Relaxed point defects in Li2CdGeO4 (Pmn21)

Each is one defect in a periodic cell, named by the atoms that it adds and removes. Nearby atoms may have rearranged, and its site needn't be the most stable one. Unless it was free, the lattice is the bulk crystal's, which may come from another functional.

O in place of one Li atom (Cd8Ge8Li15O33, charge -3), loosely relaxed in r2SCAN:
64
Lattice="6.6562 5.4366 -5.1294 6.6562 -5.4366 -5.1294 -6.6562 5.4366 -5.1294" pbc="T T T"
O 6.636 4.18 -13.564
Li 4.962 3.523 -12.879
Li 8.306 3.568 -12.85
O 10.142 1.101 -11.079
O 3.265 6.608 -11.118
O 5.162 3.388 -10.951
O 8.061 3.488 -10.954
O 1.417 3.675 -10.909
O 1.417 9.019 -10.884
O 3.543 0.783 -10.79
Li 1.665 1.716 -10.592
Cd 3.351 4.479 -10.438
O 6.561 0.802 -10.302
Li 8.386 1.625 -10.332
Ge 6.584 4.235 -10.329
Li 1.601 7.191 -10.268
Ge -0.012 9.851 -10.21
Li 4.962 1.702 -10.103
O -0.095 4.343 -8.585
O 6.692 4.352 -8.559
O 6.457 -0.998 -8.351
O -1.877 1.837 -8.364
O 8.609 1.888 -8.42
O 1.925 1.885 -8.311
O 4.693 1.949 -8.25
O 3.483 4.729 -8.262
O 1.931 7.21 -8.349
O -1.866 7.095 -8.233
O 10.008 -0.738 -8.112
O 3.24 -0.718 -7.996
Li 1.68 3.754 -7.964
Cd 0.053 0.952 -7.862
Li 8.248 -1.866 -7.807
Ge 9.996 1.012 -7.769
Cd 6.648 1.092 -7.843
Li 4.935 -1.788 -7.674
Li -1.609 3.615 -7.716
Li 5.039 3.734 -7.698
Li 8.312 3.674 -7.688
Ge 3.407 6.422 -7.705
Ge 3.318 1.042 -7.611
Ge -3.223 6.264 -7.431
Cd 0.097 6.286 -7.436
O 1.411 4.689 -6.405
O 5.182 -1.831 -5.804
O 3.439 1.079 -5.847
O -1.27 3.574 -5.813
O -0.283 0.496 -5.703
O 5.224 3.574 -5.75
O 6.651 0.775 -5.604
O 6.667 -4.722 -5.302
Li -1.711 1.776 -5.334
Cd 3.15 4.042 -5.255
Li 5.072 -3.671 -5.195
Ge 6.606 -0.962 -5.206
Cd 3.269 -1.006 -5.145
Li 5.049 1.734 -5.069
Cd -3.221 4.135 -5.011
Ge 0.184 4.365 -5.044
O 1.298 2.972 -4.594
Cd 0.223 1.307 -3.552
O -1.924 1.896 -3.364
O 3.342 -0.842 -2.929
O 1.918 1.679 -2.35

O in place of one Li atom (Cd8Ge8Li15O33, charge +2, atomic moments summing to 0.9 μB), loosely relaxed in r2SCAN:
64
Lattice="6.6562 5.4366 -5.1294 6.6562 -5.4366 -5.1294 -6.6562 5.4366 -5.1294" pbc="T T T"
O 6.633 4.334 -13.62
Li 4.974 3.636 -12.834
Li 8.272 3.675 -12.833
O 9.996 1.214 -11.061
O 3.283 6.596 -11.056
O 3.381 0.961 -10.953
O 5.209 3.453 -10.909
O 8.037 3.566 -10.933
O 1.447 3.654 -10.879
O 1.441 9.025 -10.915
O 6.795 0.559 -10.702
Li 1.642 1.789 -10.379
Li 5.024 1.693 -10.251
Li 8.282 1.731 -10.303
Ge 6.598 4.347 -10.256
Cd 3.384 4.483 -10.319
Li 1.623 7.222 -10.286
Ge 0.035 9.873 -10.263
Ge 0.009 4.45 -10.217
O 6.713 -1.177 -8.46
O 6.642 4.3 -8.484
O -1.949 1.883 -8.419
O 1.817 1.878 -8.435
O 8.538 1.855 -8.394
O 0.008 4.357 -8.445
O 1.898 7.328 -8.376
O 4.744 1.823 -8.287
O -1.939 7.247 -8.335
O 9.988 -0.687 -8.084
O 3.336 4.762 -8.085
O 3.297 -0.676 -7.971
Li 1.708 3.703 -7.882
Ge 3.236 1.072 -7.837
Cd 0.012 6.484 -7.757
Li 5.006 -1.763 -7.666
Li 8.38 -1.742 -7.653
Cd -0.075 1.001 -7.736
Cd 6.682 0.985 -7.705
Ge 9.967 1.065 -7.697
Li -1.63 3.645 -7.715
Li 8.282 3.647 -7.692
Li 4.984 3.67 -7.707
Ge 3.316 6.509 -7.711
Ge -3.276 6.361 -7.6
O 3.087 1.593 -5.924
O 5.258 -1.809 -5.782
O -1.349 3.498 -5.805
O 1.623 3.481 -5.804
O 5.27 3.602 -5.8
O 6.663 -4.711 -5.583
O -0.252 0.608 -5.589
O 6.609 0.75 -5.51
O 1.86 1.995 -5.453
Li 5.08 -3.648 -5.199
Li -1.715 1.738 -5.155
Li 5.073 1.868 -5.076
Cd -3.294 4.246 -5.101
Ge 0.013 4.311 -5.079
Cd 3.504 4.616 -5.133
Cd 3.306 -1.426 -5.036
O -1.935 1.915 -3.253
O 3.328 -0.779 -2.95
O 1.912 1.844 -2.938
Cd -0.066 0.974 -2.685

O in place of one Li atom (Cd8Ge8Li15O33, charge -2, atomic moments summing to 0.9 μB), loosely relaxed in r2SCAN:
64
Lattice="6.6562 5.4366 -5.1294 6.6562 -5.4366 -5.1294 -6.6562 5.4366 -5.1294" pbc="T T T"
O 6.649 4.198 -13.577
Li 4.981 3.535 -12.882
Li 8.309 3.57 -12.852
O 10.102 1.052 -11.066
O 3.257 6.587 -11.091
O 5.177 3.396 -10.958
O 8.065 3.499 -10.958
O 1.418 3.679 -10.896
O 1.416 9.006 -10.897
O 3.512 0.834 -10.841
Li 1.651 1.727 -10.618
O 6.59 0.777 -10.362
Cd 3.362 4.457 -10.414
Li 8.388 1.687 -10.307
Ge 6.592 4.249 -10.332
Li 1.597 7.187 -10.257
Ge -0.002 9.855 -10.225
Li 4.966 1.704 -10.133
O -0.078 4.333 -8.555
O 6.687 4.342 -8.558
O 8.598 1.871 -8.406
O 6.505 -1.026 -8.341
O -1.883 1.834 -8.35
O 1.932 1.854 -8.344
O 4.714 1.913 -8.274
O -1.85 7.112 -8.255
O 1.923 7.187 -8.325
O 3.465 4.71 -8.23
O 10.008 -0.731 -8.104
O 3.267 -0.731 -8.003
Li 1.694 3.694 -7.998
Cd 0.055 0.952 -7.856
Cd 6.652 1.09 -7.796
Li 4.935 -1.793 -7.66
Li 8.301 -1.796 -7.749
Ge 9.992 1.018 -7.738
Li -1.631 3.617 -7.712
Li 5.039 3.705 -7.703
Li 8.312 3.671 -7.699
Ge 3.408 6.411 -7.705
Ge 3.323 1.032 -7.623
Ge -3.225 6.298 -7.482
Cd 0.089 6.276 -7.47
O 1.384 4.476 -6.348
O 3.426 1.091 -5.862
O 5.185 -1.839 -5.788
O -1.314 3.572 -5.785
O 5.238 3.572 -5.763
O -0.27 0.522 -5.675
O 6.641 0.764 -5.584
O 6.663 -4.721 -5.353
Li -1.733 1.77 -5.311
Li 5.059 -3.678 -5.188
Cd 3.27 -0.982 -5.163
Ge 6.605 -0.971 -5.182
Cd 3.242 4.216 -5.221
Li 5.035 1.748 -5.085
Cd -3.269 4.194 -5.029
Ge 0.101 4.377 -5.02
O 1.322 2.998 -4.642
Cd 0.193 1.241 -3.491
O -1.914 1.884 -3.334
O 3.327 -0.816 -2.945
O 1.929 1.759 -2.453

O in place of one Cd atom (Cd7Ge8Li16O33, charge +2, atomic moments summing to 1.7 μB), loosely relaxed in r2SCAN:
64
Lattice="6.6562 5.4366 -5.1294 6.6562 -5.4366 -5.1294 -6.6562 5.4366 -5.1294" pbc="T T T"
O 6.649 4.292 -13.589
Li 5.008 3.619 -12.877
Li 8.365 3.632 -12.844
Ge 3.329 6.553 -12.755
O 3.311 1.099 -11.012
O 3.37 6.718 -10.979
O 1.392 3.581 -10.915
O 5.285 3.614 -10.941
O 8.121 3.603 -10.908
O 1.408 9.022 -10.933
O 6.591 0.844 -10.652
Cd 3.336 4.45 -10.553
Li 4.946 1.828 -10.26
Li 1.663 1.773 -10.244
Li 8.193 1.82 -10.237
Ge -0.019 4.421 -10.235
Ge 6.698 4.429 -10.24
Li 1.622 7.235 -10.248
Ge 0.068 9.902 -10.204
O 6.72 -1.074 -8.465
O 0.024 4.315 -8.464
O 6.663 4.293 -8.471
O -1.906 1.813 -8.385
O 4.736 1.805 -8.352
O 8.554 1.822 -8.352
O 3.336 4.612 -8.374
O -1.938 7.275 -8.357
O 1.882 1.781 -8.323
O 1.892 7.238 -8.329
O 3.346 -0.776 -8.185
Li 1.727 3.615 -7.903
Li 4.947 3.623 -7.821
Ge 3.273 6.286 -7.84
Cd -0.049 6.441 -7.758
Li 4.982 -1.795 -7.699
Li 8.315 -1.819 -7.728
O 9.985 -0.705 -7.697
Ge 3.325 0.947 -7.713
Cd -0.016 0.975 -7.682
Cd 6.631 1.052 -7.659
Li -1.596 3.634 -7.719
Li 8.318 3.652 -7.729
Ge -3.333 6.447 -7.654
O 2.974 6.082 -5.969
O 3.327 1.046 -5.939
O 5.389 3.525 -5.907
O 1.66 4.032 -5.894
O 5.219 -1.854 -5.769
O -1.212 3.57 -5.795
O 6.636 -4.702 -5.505
O 0.046 0.744 -5.478
O 6.654 0.731 -5.482
O 2.872 4.715 -5.454
Cd -3.237 4.375 -5.263
Li 5.066 -3.662 -5.139
Cd 3.345 -0.986 -5.087
Li -1.555 1.807 -5.063
Li 1.762 1.787 -5.147
Li 4.902 1.793 -5.137
Ge 0.026 4.588 -5.072
O 1.91 1.819 -3.233
O -1.93 1.766 -3.052
O 3.354 -0.753 -2.868
Cd 0.041 0.957 -2.601

O in place of one Cd atom (Cd7Ge8Li16O33, charge -2), loosely relaxed in r2SCAN:
64
Lattice="6.6562 5.4366 -5.1294 6.6562 -5.4366 -5.1294 -6.6562 5.4366 -5.1294" pbc="T T T"
O 6.67 4.356 -13.602
Li 4.956 3.674 -12.908
Li 8.309 3.654 -12.832
Ge 3.368 6.503 -12.82
O 10.041 1.438 -11.108
O 3.345 6.796 -11.054
O 3.345 1.062 -11.022
O 5.234 3.542 -10.915
O 1.475 3.588 -10.913
O 8.037 3.556 -10.926
O 1.371 9.052 -10.945
O 6.686 0.747 -10.696
Cd 3.365 4.599 -10.459
Li 8.363 1.711 -10.314
Li 1.709 1.793 -10.26
Li 4.971 1.785 -10.261
Li 1.667 7.281 -10.282
Ge 0.074 4.42 -10.23
Ge 6.633 4.383 -10.238
O 6.704 -1.028 -8.463
O 0.059 4.332 -8.455
O 6.647 4.279 -8.462
O -1.861 1.885 -8.37
O 8.599 1.865 -8.398
O 1.937 7.332 -8.397
O 1.972 1.797 -8.312
O 4.758 1.797 -8.311
O 3.395 4.846 -8.26
O -1.9 7.247 -8.315
O 3.357 -0.784 -8.071
Li 8.433 -1.752 -7.803
O 10.033 -0.684 -7.78
Cd 0.051 6.47 -7.796
Li 5.051 -1.779 -7.694
Cd 0.037 1.041 -7.695
Cd 6.7 1.119 -7.653
Li -1.63 3.677 -7.693
Li 8.327 3.655 -7.716
Ge -3.315 6.406 -7.667
Ge 3.379 6.535 -7.691
Ge 3.363 0.946 -7.614
Li 1.921 3.69 -7.618
Li 4.859 3.688 -7.638
O 0.979 3.322 -5.941
O 5.34 -1.856 -5.795
O 3.385 0.871 -5.85
O 5.233 3.586 -5.811
O -1.523 3.701 -5.754
O 2.451 3.649 -5.725
O 6.705 -4.701 -5.524
O -0.037 0.684 -5.506
O 6.725 0.731 -5.487
Li 5.048 -3.696 -5.171
Cd 3.357 -1.28 -5.171
Li -1.626 1.856 -5.16
Li 1.914 1.883 -5.098
Li 4.806 1.931 -5.114
Cd -3.438 4.393 -5.119
Ge 6.581 4.422 -5.131
Ge -0.086 4.484 -5.09
O -1.841 1.902 -3.269
O 1.914 1.798 -3.178
O 3.339 -0.764 -2.972
Cd -0.005 0.966 -2.612

O in place of one Cd atom (Cd7Ge8Li16O33, charge -4), loosely relaxed in r2SCAN:
64
Lattice="6.6562 5.4366 -5.1294 6.6562 -5.4366 -5.1294 -6.6562 5.4366 -5.1294" pbc="T T T"
O 6.638 4.283 -13.604
Li 4.924 3.619 -12.833
Li 8.353 3.562 -12.809
O 3.326 4.526 -12.589
O 9.986 2.05 -11.567
O 3.33 6.745 -11.215
O 3.329 1.019 -11.022
O 8.003 3.582 -10.906
O 1.394 9.159 -10.944
O 1.419 3.513 -10.816
O 5.237 3.512 -10.819
O 6.732 0.709 -10.637
Li 1.631 7.273 -10.58
Cd 3.328 4.65 -10.405
Li 1.663 1.733 -10.262
Li 4.994 1.733 -10.261
Li 8.618 1.519 -10.232
Li 11.358 1.525 -10.233
Ge 0.034 4.411 -10.209
Ge 6.621 4.409 -10.21
O 9.991 0.336 -9.674
O 1.835 7.302 -8.682
O 6.671 -1.156 -8.474
O 0.042 4.392 -8.431
O 6.613 4.388 -8.431
O 1.933 1.801 -8.336
O 4.723 1.801 -8.336
O -1.89 7.202 -8.313
O -1.826 1.932 -8.233
O 8.487 1.929 -8.235
O 3.327 4.868 -8.168
O 3.327 -0.77 -8.105
Ge 9.988 0.852 -7.969
Ge 3.328 6.644 -7.947
Cd -0.005 0.986 -7.773
Cd 6.663 0.985 -7.775
Li 4.956 -1.878 -7.678
Li 8.384 -1.819 -7.7
Ge 3.328 0.955 -7.651
Li -1.636 3.676 -7.698
Li 1.752 3.687 -7.664
Li 4.903 3.686 -7.665
Li 8.292 3.673 -7.698
Ge -3.328 6.393 -7.668
Cd 0.081 6.499 -7.692
O 3.33 0.943 -5.881
O 1.366 3.439 -5.865
O 5.289 3.44 -5.866
O 5.31 -1.854 -5.774
O -1.395 3.725 -5.815
O 0.018 0.692 -5.56
O 6.641 0.694 -5.561
O 6.586 -4.727 -5.511
Li -1.629 1.837 -5.453
Cd 3.328 -1.258 -5.207
Cd -3.329 4.272 -5.165
Li 1.73 1.783 -5.136
Li 4.929 1.784 -5.137
Ge 0.117 4.383 -5.133
Ge 6.539 4.384 -5.135
O -1.836 1.865 -3.554
O 1.888 1.764 -3.182
O 3.327 -0.762 -3.003
Cd -0.082 1.059 -2.567

O in place of one Cd atom (Cd7Ge8Li16O33, charge +1, atomic moments summing to 0.9 μB), loosely relaxed in r2SCAN:
64
Lattice="6.6562 5.4366 -5.1294 6.6562 -5.4366 -5.1294 -6.6562 5.4366 -5.1294" pbc="T T T"
O 6.673 4.268 -13.606
Li 4.988 3.642 -12.913
Li 8.368 3.637 -12.853
Ge 3.329 6.517 -12.771
O 3.317 1.098 -11.012
O 5.3 3.601 -10.966
O 3.376 6.724 -10.989
O 1.387 3.553 -10.915
O 8.137 3.603 -10.918
O 1.437 9.027 -10.926
O 6.588 0.856 -10.662
Cd 3.343 4.443 -10.554
Li 4.947 1.845 -10.268
Ge 6.698 4.419 -10.261
Li 1.64 7.241 -10.258
Li 1.657 1.76 -10.248
Li 8.194 1.829 -10.229
Ge -0.008 4.398 -10.234
Ge 0.012 9.843 -10.242
O 0.02 4.31 -8.457
O 6.672 4.288 -8.489
O 6.71 -1.044 -8.446
O -1.908 1.828 -8.379
O 4.738 1.805 -8.36
O 8.557 1.834 -8.35
O 3.336 4.612 -8.355
O -1.94 7.27 -8.356
O 1.884 1.783 -8.317
O 1.905 7.242 -8.328
O 3.364 -0.772 -8.157
Li 1.732 3.619 -7.902
O 9.985 -0.705 -7.752
Li 4.948 3.628 -7.763
Ge 3.281 6.278 -7.837
Cd -0.043 6.45 -7.776
Li 4.991 -1.799 -7.685
Li 8.335 -1.797 -7.726
Cd -0.019 0.933 -7.732
Ge 3.328 0.957 -7.704
Li -1.605 3.631 -7.705
Li 8.327 3.65 -7.715
Ge -3.337 6.451 -7.655
Cd 6.637 1.103 -7.627
O 2.966 6.107 -5.959
O 3.329 1.054 -5.931
O 5.328 3.546 -5.884
O 1.629 4.025 -5.891
O 5.217 -1.869 -5.761
O -1.223 3.589 -5.77
O 6.653 -4.726 -5.498
O 0.05 0.738 -5.505
O 6.652 0.715 -5.464
O 2.86 4.72 -5.46
Cd -3.263 4.376 -5.242
Li 5.082 -3.681 -5.127
Cd 3.352 -0.983 -5.089
Li -1.561 1.8 -5.079
Li 1.756 1.781 -5.147
Li 4.898 1.849 -5.145
Ge 0.019 4.61 -5.053
O 1.899 1.816 -3.23
O -1.922 1.766 -3.054
O 3.356 -0.745 -2.881
Cd 0.043 0.93 -2.572

O in place of one Cd atom (Cd7Ge8Li16O33, charge -1, atomic moments summing to 0.9 μB), loosely relaxed in r2SCAN:
64
Lattice="6.6562 5.4366 -5.1294 6.6562 -5.4366 -5.1294 -6.6562 5.4366 -5.1294" pbc="T T T"
O 6.652 4.239 -13.647
Li 8.33 3.628 -12.858
Li 4.934 3.65 -12.909
Ge 3.329 6.473 -12.815
O 10.021 1.299 -11.114
O 3.33 1.035 -11.025
O 3.366 6.757 -11.045
O 1.439 9.041 -10.96
O 1.456 3.549 -10.875
O 5.254 3.597 -10.931
O 8.073 3.58 -10.939
O 6.646 0.796 -10.721
Cd 3.355 4.565 -10.447
Li 8.368 1.706 -10.302
Li 4.968 1.815 -10.3
Ge 6.668 4.42 -10.267
Li 1.689 7.262 -10.286
Li 1.693 1.747 -10.25
Ge 0.052 4.391 -10.212
O 6.657 4.326 -8.494
O 6.676 -0.995 -8.425
O -1.902 1.847 -8.376
O 4.722 1.803 -8.373
O 8.558 1.84 -8.374
O 0.048 4.312 -8.432
O 1.945 7.304 -8.41
O 1.904 1.799 -8.29
O -1.926 7.245 -8.328
O 3.329 4.771 -8.225
O 3.353 -0.776 -8.114
O 9.997 -0.718 -7.782
Cd -0.029 0.909 -7.814
Li 1.788 3.667 -7.802
Cd 0.034 6.499 -7.834
Li 5.031 -1.796 -7.69
Li 8.387 -1.761 -7.727
Ge 3.337 0.953 -7.668
Li -1.627 3.638 -7.719
Li 4.897 3.683 -7.715
Li 8.334 3.654 -7.74
Ge -3.333 6.404 -7.67
Ge 3.365 6.481 -7.709
Cd 6.641 1.205 -7.585
O 3.336 0.979 -5.896
O 5.308 3.465 -5.914
O 5.305 -1.869 -5.777
O -1.334 3.616 -5.786
O 1.449 3.691 -5.725
O 0.042 0.722 -5.578
O 6.672 -4.759 -5.484
O 6.704 0.704 -5.446
Li 4.997 -3.728 -5.162
Cd 3.357 -1.175 -5.178
Li -1.589 1.801 -5.171
Cd -3.32 4.326 -5.179
Ge 6.606 4.34 -5.176
O 2.464 4.458 -5.182
Li 1.738 1.699 -5.125
Li 4.859 1.863 -5.116
Ge -0.067 4.571 -5.038
O -1.852 1.856 -3.275
O 1.896 1.796 -3.204
O 3.349 -0.765 -2.974
Cd -0.012 0.973 -2.549

O in place of one Cd atom (Cd7Ge8Li16O33, charge -3, atomic moments summing to 0.9 μB), loosely relaxed in r2SCAN:
64
Lattice="6.6562 5.4366 -5.1294 6.6562 -5.4366 -5.1294 -6.6562 5.4366 -5.1294" pbc="T T T"
O 6.615 4.331 -13.616
Li 4.939 3.624 -12.867
Li 8.275 3.634 -12.867
O 3.327 4.585 -12.718
O 9.986 1.778 -11.32
O 3.329 6.747 -11.194
O 3.33 1.036 -11.047
O 7.997 3.576 -10.951
O 1.444 3.538 -10.853
O 5.214 3.538 -10.854
O 1.412 9.126 -10.927
O 6.702 0.708 -10.664
Li 1.652 7.276 -10.462
Cd 3.329 4.642 -10.438
Li 1.676 1.742 -10.275
Li 4.983 1.743 -10.275
Li 8.444 1.551 -10.228
Ge 0.037 4.402 -10.234
Ge 6.62 4.401 -10.233
O 9.985 0.189 -9.659
O 1.869 7.326 -8.554
O 6.695 -1.107 -8.487
O 0.03 4.349 -8.455
O 6.625 4.349 -8.455
O 1.933 1.786 -8.342
O 4.723 1.786 -8.342
O -1.858 1.93 -8.31
O 8.515 1.93 -8.31
O -1.892 7.216 -8.329
O 3.327 4.852 -8.182
O 3.328 -0.788 -8.089
Ge 9.984 0.931 -7.906
Ge 3.328 6.602 -7.822
Li 5.037 -1.804 -7.737
Li 8.372 -1.813 -7.737
Cd -0.007 1.026 -7.734
Cd 6.663 1.025 -7.736
Li -1.649 3.675 -7.697
Li 1.762 3.678 -7.68
Li 4.893 3.678 -7.68
Li 8.305 3.675 -7.697
Cd 0.059 6.464 -7.729
Ge 3.328 0.943 -7.645
O 3.329 0.933 -5.877
O 1.363 3.457 -5.873
O 5.293 3.459 -5.874
O 5.318 -1.86 -5.822
O -1.411 3.689 -5.798
O 6.614 -4.728 -5.535
O -0.011 0.7 -5.536
O 6.669 0.702 -5.537
Li -1.651 1.839 -5.333
Cd 3.329 -1.287 -5.227
Cd -3.327 4.335 -5.158
Li 4.871 -3.885 -5.099
Li 1.736 1.797 -5.143
Li 4.922 1.798 -5.144
Ge 0.098 4.386 -5.148
Ge 6.559 4.387 -5.148
O -1.87 1.889 -3.425
O 1.89 1.778 -3.198
O 3.328 -0.763 -3.021
Cd -0.06 1.026 -2.6
Ge 3.328 0.959 -2.565

O in place of one Ge atom (Cd8Ge7Li16O33, charge +2), loosely relaxed in r2SCAN:
64
Lattice="6.6562 5.4366 -5.1294 6.6562 -5.4366 -5.1294 -6.6562 5.4366 -5.1294" pbc="T T T"
O 6.649 4.255 -13.584
Li 4.942 3.663 -12.858
Li 8.343 3.658 -12.839
O 1.665 3.335 -11.071
O 3.363 6.477 -11.054
O 3.254 1.13 -11.015
O 10.04 1.214 -11.039
O 5.221 3.616 -10.906
O 8.066 3.606 -10.912
O 1.413 8.968 -10.894
O 6.639 0.769 -10.694
Li 4.967 1.798 -10.273
Li 8.327 1.805 -10.273
Cd 3.311 4.391 -10.265
Li 1.776 7.192 -10.273
Li 1.554 1.681 -10.199
Ge 6.65 4.429 -10.223
Ge -0.015 9.789 -10.23
O -0.087 4.415 -8.784
O 6.67 -1.085 -8.532
O 6.655 4.306 -8.455
O -1.905 1.845 -8.353
O 1.931 7.274 -8.377
O 1.87 1.811 -8.324
O 4.727 1.831 -8.336
O 8.551 1.822 -8.32
O -1.941 7.262 -8.32
O 9.993 -0.725 -8.191
O 3.357 -0.74 -8.062
O 3.361 4.751 -8.06
Li 8.335 -1.755 -7.83
Li 5.052 -1.724 -7.772
Cd 6.638 1.003 -7.799
Li -1.764 3.638 -7.757
Li 1.724 3.637 -7.795
Cd -0.031 0.926 -7.708
Ge 3.306 1.005 -7.672
Ge 9.993 0.989 -7.706
Li 5.005 3.633 -7.706
Li 8.299 3.628 -7.687
Ge 3.369 6.507 -7.683
Cd 0.007 6.604 -7.733
O 3.281 1.095 -5.897
O -1.434 3.647 -5.855
O 1.398 3.658 -5.894
O 5.231 3.515 -5.778
O 5.413 -1.585 -5.637
O 6.618 -4.784 -5.517
O -0.008 0.729 -5.501
O 6.557 0.503 -5.437
Cd 3.331 4.477 -5.273
Li -1.64 1.799 -5.165
Li 1.611 1.833 -5.2
Ge -0.008 4.46 -5.178
Li 5.072 -3.688 -5.097
Cd 3.269 -0.964 -5.122
O 6.551 -0.905 -5.079
Li 4.833 1.794 -5.091
Cd -3.348 4.399 -5.147
O 1.885 1.839 -3.254
O -1.874 1.906 -3.211
O 3.283 -0.723 -2.925
Cd -0.001 0.978 -2.597
Ge 3.28 1.023 -2.542

O in place of one Ge atom (Cd8Ge7Li16O33, charge -2), loosely relaxed in r2SCAN:
64
Lattice="6.6562 5.4366 -5.1294 6.6562 -5.4366 -5.1294 -6.6562 5.4366 -5.1294" pbc="T T T"
O 6.65 4.343 -13.554
Li 5.022 3.623 -12.759
Li 8.279 3.623 -12.756
O 1.199 3.401 -11.168
O 3.294 1.195 -11.055
O 10.008 1.187 -11.054
O 3.293 6.505 -11.002
O 6.65 0.799 -10.929
O 1.468 9.196 -10.946
O 5.188 3.671 -10.826
O 8.116 3.671 -10.823
Cd 3.117 4.362 -10.364
Li 5.107 1.783 -10.323
Li 8.198 1.78 -10.323
Li 1.706 7.38 -10.284
Li 1.612 1.75 -10.239
Ge 6.651 4.479 -10.217
Ge -0.003 9.83 -10.201
O 6.643 -0.977 -8.776
O 1.973 1.834 -8.352
O 6.65 4.401 -8.444
O -1.954 7.342 -8.356
O 1.942 7.34 -8.353
O -1.985 1.829 -8.349
O 4.812 1.792 -8.325
O 8.488 1.788 -8.324
Cd -0.006 6.151 -8.333
O 3.274 4.713 -8.142
Li 5.095 -1.804 -8.037
Li 8.199 -1.8 -8.05
O 9.962 -0.751 -7.996
O 3.334 -0.746 -7.996
Cd -0.005 1.12 -7.767
Li 5.006 3.639 -7.757
Li 8.297 3.639 -7.759
Ge 3.31 6.454 -7.706
Ge 3.384 1.013 -7.647
Ge 9.916 1.008 -7.646
Li -1.761 3.601 -7.565
Li 1.745 3.601 -7.561
O -0.006 4.162 -7.539
Cd 6.649 0.736 -7.421
O 5.43 -2.057 -6.034
O 3.354 1.074 -5.874
O 5.182 3.76 -5.819
O 6.647 -1.278 -5.645
O -0.003 0.757 -5.578
O -1.576 3.527 -5.622
O 1.56 3.529 -5.617
Ge -0.009 4.458 -5.563
O 6.655 -4.711 -5.386
O 6.654 1.293 -5.366
Cd 3.531 -1.071 -5.238
Li 4.944 1.945 -5.156
Li 5.031 -3.692 -5.105
Li -1.678 1.736 -5.128
Li 1.667 1.736 -5.127
Cd -3.33 4.567 -5.083
Cd 3.322 4.561 -5.085
O -1.876 1.75 -3.235
O 1.862 1.756 -3.231
O 3.368 -0.72 -3.014
Ge 3.334 1.022 -2.578
Cd -0.008 1.033 -2.446

O in place of one Ge atom (Cd8Ge7Li16O33, charge -4), loosely relaxed in r2SCAN:
64
Lattice="6.6562 5.4366 -5.1294 6.6562 -5.4366 -5.1294 -6.6562 5.4366 -5.1294" pbc="T T T"
O 6.67 4.389 -13.503
Li 5.034 3.716 -12.704
Li 8.365 3.697 -12.678
O 2.208 2.893 -11.658
O 9.938 1.047 -11.062
O 3.263 6.503 -11.024
O 6.719 0.791 -10.934
O 1.393 9.088 -10.892
O 3.539 0.985 -10.79
O 5.292 3.65 -10.775
O 8.18 3.751 -10.712
Cd 3.172 4.307 -10.404
Li 8.233 1.811 -10.278
Li 1.606 7.273 -10.251
Li 5.212 1.747 -10.213
Li 1.77 1.756 -10.238
Ge 6.691 4.554 -10.158
Ge 0.009 9.881 -10.147
O 6.702 -1.026 -8.853
O 2 1.926 -8.37
O -2.037 1.979 -8.355
O 6.626 4.585 -8.387
O 4.927 1.776 -8.255
O 8.398 1.813 -8.257
O 1.903 7.367 -8.318
O -2.059 7.451 -8.26
Li 8.317 -1.873 -8.195
O 3.281 4.722 -8.198
Cd -0.119 6.272 -8.165
O 3.27 -0.682 -8.141
O 10.088 -0.62 -8.134
Li 5.001 -1.793 -7.952
Cd -0.025 1.245 -7.851
Ge 3.41 1.037 -7.735
Ge 9.894 1.084 -7.679
Li 5.082 3.659 -7.741
Li 8.23 3.738 -7.695
Ge 3.283 6.456 -7.712
Li -1.781 3.702 -7.552
Li 1.765 3.654 -7.623
O 0.001 4.191 -7.587
Ge -3.477 6.769 -7.402
Cd 6.63 0.446 -7.284
O 6.138 -1.978 -6.295
O 4.65 -2.02 -6.06
O 3.357 1.18 -5.964
O 5.253 3.713 -5.79
O -0.028 0.776 -5.683
O -1.48 3.422 -5.667
O 1.581 3.501 -5.704
Ge 0.027 4.435 -5.606
O 6.668 -4.666 -5.315
O 6.584 1.027 -5.261
Li 1.644 1.71 -5.268
Cd -3.312 4.337 -5.185
Li 4.914 -3.575 -5.134
Li -1.672 1.672 -5.145
Li 4.944 1.917 -5.118
Cd 3.36 4.454 -5.143
Cd 3.457 -0.722 -4.84
O 1.834 1.551 -3.463
O -1.934 1.756 -3.285
O 3.326 -0.549 -2.696
Cd 0.005 1.416 -2.344

O in place of one Ge atom (Cd8Ge7Li16O33, charge +1, atomic moments summing to 0.8 μB), loosely relaxed in r2SCAN:
64
Lattice="6.6562 5.4366 -5.1294 6.6562 -5.4366 -5.1294 -6.6562 5.4366 -5.1294" pbc="T T T"
O 6.652 4.264 -13.592
Li 4.945 3.657 -12.85
Li 8.349 3.658 -12.835
O 1.69 3.32 -11.105
O 3.293 1.085 -11.005
O 10.045 1.2 -11.034
O 3.349 6.507 -11.047
O 5.244 3.585 -10.925
O 8.09 3.608 -10.91
O 1.403 8.964 -10.899
O 6.659 0.756 -10.698
Li 4.978 1.786 -10.28
Li 8.334 1.805 -10.269
Cd 3.345 4.412 -10.273
Li 1.754 7.194 -10.26
Li 1.606 1.677 -10.225
Ge 6.651 4.413 -10.241
Ge -0.016 9.801 -10.238
O -0.136 4.451 -8.744
O 6.674 -1.102 -8.531
O 6.649 4.308 -8.468
O -1.91 1.847 -8.351
O 1.927 7.277 -8.366
O 1.874 1.816 -8.342
O 4.745 1.82 -8.337
O 8.536 1.808 -8.318
O -1.959 7.273 -8.322
O 10 -0.72 -8.175
O 3.357 -0.739 -8.072
O 3.349 4.746 -8.069
Li 8.352 -1.79 -7.849
Li 5.048 -1.73 -7.756
Li -1.77 3.645 -7.755
Li 1.706 3.649 -7.811
Cd -0.027 0.939 -7.717
Ge 3.31 1.007 -7.686
Cd 6.637 0.965 -7.74
Ge 9.988 0.995 -7.697
Li 4.999 3.634 -7.714
Li 8.289 3.621 -7.697
Ge 3.362 6.494 -7.678
Cd -0.014 6.607 -7.734
Ge -3.372 6.443 -7.647
O 3.273 1.126 -5.916
O -1.417 3.624 -5.854
O 1.404 3.647 -5.893
O 5.228 3.53 -5.782
O 5.376 -1.568 -5.625
O 6.629 -4.77 -5.519
O -0.01 0.719 -5.516
O 6.493 0.569 -5.411
Cd 3.326 4.472 -5.255
Li -1.643 1.794 -5.162
Li 1.616 1.819 -5.195
Cd -3.34 4.391 -5.167
Ge -0.004 4.451 -5.177
Li 5.076 -3.647 -5.105
Cd 3.27 -0.92 -5.105
O 6.525 -0.868 -5.058
Li 4.825 1.804 -5.089
O 1.896 1.807 -3.271
O -1.878 1.897 -3.205
O 3.279 -0.739 -2.918
Cd 0.01 0.982 -2.605
